Relaxed crystal structures

SbAsO3 (P21/c), relaxed in r2SCAN+D3:
{"group": "P2_1/n", "cell": {"a": 5.381, "b": 13.9, "c": 4.563, "beta": 91.96}, "sites": [["Sb", "4e", 0.2537, 0.1005, 0.076], ["As", "4e", 0.3286, 0.3497, 0.0411], ["O", "4e", 0.4092, 0.2273, 0.0926], ["O", "4e", 0.6291, 0.3962, 0.1593], ["O", "4e", 0.9092, 0.1364, 0.1676]]}

SbAsF8 (P1), relaxed in r2SCAN+D3:
{"group": "P1", "cell": {"a": 5.066, "b": 5.81, "c": 5.352, "alpha": 89.26, "beta": 81.07, "gamma": 79.78}, "sites": [["Sb", "1a", 0, 0, 0], ["As", "1a", 0.4857, 0.4738, 0.2775], ["F", "1a", 0.1533, 0.2628, 0.0635], ["F", "1a", 0.8123, 0.7517, -0.0189], ["F", "1a", 0.692, 0.1428, 0.2705], ["F", "1a", 0.1594, 0.8487, 0.2731], ["F", "1a", 0.7994, 0.1747, 0.7759], ["F", "1a", 0.2963, 0.87, 0.7638], ["F", "1a", 0.6984, 0.567, 0.4555], ["F", "1a", 0.2705, 0.4022, 0.5309]]}

SbAsF8 (P1), relaxed in r2SCAN+D3:
{"group": "P1", "cell": {"a": 4.955, "b": 6.059, "c": 4.861, "alpha": 85.34, "beta": 82.87, "gamma": 75.8}, "sites": [["As", "1a", 0, 0, 0], ["Sb", "1a", 0.4615, 0.5017, 0.2367], ["F", "1a", 0.0797, 0.2369, 0.1182], ["F", "1a", 0.9212, 0.7519, 0.9255], ["F", "1a", 0.6878, 0.0675, 0.2239], ["F", "1a", 0.1652, 0.8336, 0.2998], ["F", "1a", 0.8422, 0.1548, 0.7319], ["F", "1a", 0.3246, 0.9234, 0.8183], ["F", "1a", 0.7029, 0.5998, 0.4449], ["F", "1a", 0.2819, 0.4022, 0.5704]]}

RbSbAsF7 (P1), relaxed in r2SCAN+D3:
{"group": "P1", "cell": {"a": 4.762, "b": 5.809, "c": 6.92, "alpha": 105.53, "beta": 105.96, "gamma": 83.09}, "sites": [["Rb", "1a", 0.5, 0.5, 0], ["Sb", "1a", 0.2421, 0.1687, 0.3299], ["As", "1a", 0.9633, 0.8522, 0.67], ["F", "1a", 0.2753, 0.987, 0.0299], ["F", "1a", 0.0797, 0.4146, 0.1825], ["F", "1a", 0.6373, 0.244, 0.351], ["F", "1a", 0.2549, 0.4545, 0.5775], ["F", "1a", 0.721, 1.0879, 0.7545], ["F", "1a", 0.8591, 0.6679, 0.7963], ["F", "1a", 0.6924, 0.7548, 0.4375]]}

RbSbAsF7 (P1), relaxed in r2SCAN+D3:
{"group": "P1", "cell": {"a": 4.612, "b": 4.555, "c": 10.368, "alpha": 79.91, "beta": 100.52, "gamma": 58.97}, "sites": [["Rb", "1a", 0, 0, 0], ["Sb", "1a", 0.0362, 0.3621, 0.3177], ["As", "1a", 0.9477, 0.6554, 0.6845], ["F", "1a", 0.7451, 0.5888, 0.1135], ["F", "1a", 0.4046, 0.2885, 0.2362], ["F", "1a", 0.1375, 0.902, 0.2965], ["F", "1a", 0.514, 0.0071, 0.496], ["F", "1a", 0.6035, 0.7063, 0.7473], ["F", "1a", 0.2401, 0.4218, 0.8654], ["F", "1a", 0.8743, 0.0611, 0.7032]]}

RbSbAsF7 (P-1), relaxed in r2SCAN+D3:
{"group": "P-1", "cell": {"a": 6.621, "b": 5.214, "c": 13.207, "alpha": 102, "beta": 103.83, "gamma": 50.95}, "sites": [["Rb", "2i", 0.2456, 0.2458, 0.7512], ["Sb", "2i", 0.7495, 0.3833, 0.9132], ["As", "2i", 0.253, 0.9285, 0.414], ["F", "2i", 0.8187, 0.2476, 0.7489], ["F", "2i", 0.4003, 0.6833, 0.8378], ["F", "2i", -0.1515, 0.6547, 0.8996], ["F", "2i", 0.5826, 0.6934, 1.0369], ["F", "2i", 1.0891, 0.8355, 0.6001], ["F", "2i", 0.751, 0.8149, 0.6551], ["F", "2i", 0.2483, 0.1739, 0.5321]]}

RbSbAsF7 (P21), relaxed in r2SCAN+D3:
{"group": "P2_1", "cell": {"a": 7.864, "b": 4.491, "c": 10.291, "beta": 101.61}, "sites": [["Rb", "2a", 0.733, 0.25, 0.953], ["Sb", "2a", 0.8239, 0.8059, 0.2751], ["As", "2a", 0.3312, 0.1364, 0.3879], ["F", "2a", 0.8232, 0.2319, 0.2296], ["F", "2a", 0.9522, 0.7373, 0.1347], ["F", "2a", 0.6251, 0.7865, 0.1141], ["F", "2a", 0.0754, -0.0817, 0.3807], ["F", "2a", 0.3793, 0.7742, 0.3436], ["F", "2a", 0.2494, 0.2367, 0.2223], ["F", "2a", 0.548, 0.2368, 0.3738]]}

CsSbAsF7 (P21), relaxed in r2SCAN+D3:
{"group": "P2_1", "cell": {"a": 8.11, "b": 4.548, "c": 10.588, "beta": 104.59}, "sites": [["Cs", "2a", 0.7384, 0.25, 0.9561], ["Sb", "2a", 0.8315, 0.8125, 0.2909], ["As", "2a", 0.328, 0.1372, 0.3942], ["F", "2a", 0.824, 0.2329, 0.2474], ["F", "2a", 0.9537, 0.7427, 0.1573], ["F", "2a", 0.6326, 0.7878, 0.1284], ["F", "2a", 0.0785, 0.9282, 0.3994], ["F", "2a", 0.3662, 0.7752, 0.3529], ["F", "2a", 0.2241, 0.232, 0.2334], ["F", "2a", 0.5301, 0.2342, 0.3666]]}

CsSbAsF7 (P21), relaxed in r2SCAN+D3:
{"group": "P2_1", "cell": {"a": 8.708, "b": 4.564, "c": 10.367, "beta": 113.5}, "sites": [["Cs", "2a", 0.7283, 0.25, 0.9299], ["As", "2a", 0.8304, 0.8231, 0.2745], ["Sb", "2a", 0.2935, 0.1827, 0.4086], ["F", "2a", 0.8006, 0.2, 0.2402], ["F", "2a", 0.9284, 0.7583, 0.1584], ["F", "2a", 0.6331, 0.7648, 0.1216], ["F", "2a", 0.0715, 0.9626, 0.4107], ["F", "2a", 0.3322, 0.7736, 0.3722], ["F", "2a", 0.1449, 0.2453, 0.2135], ["F", "2a", 0.4683, 0.2479, 0.3326]]}
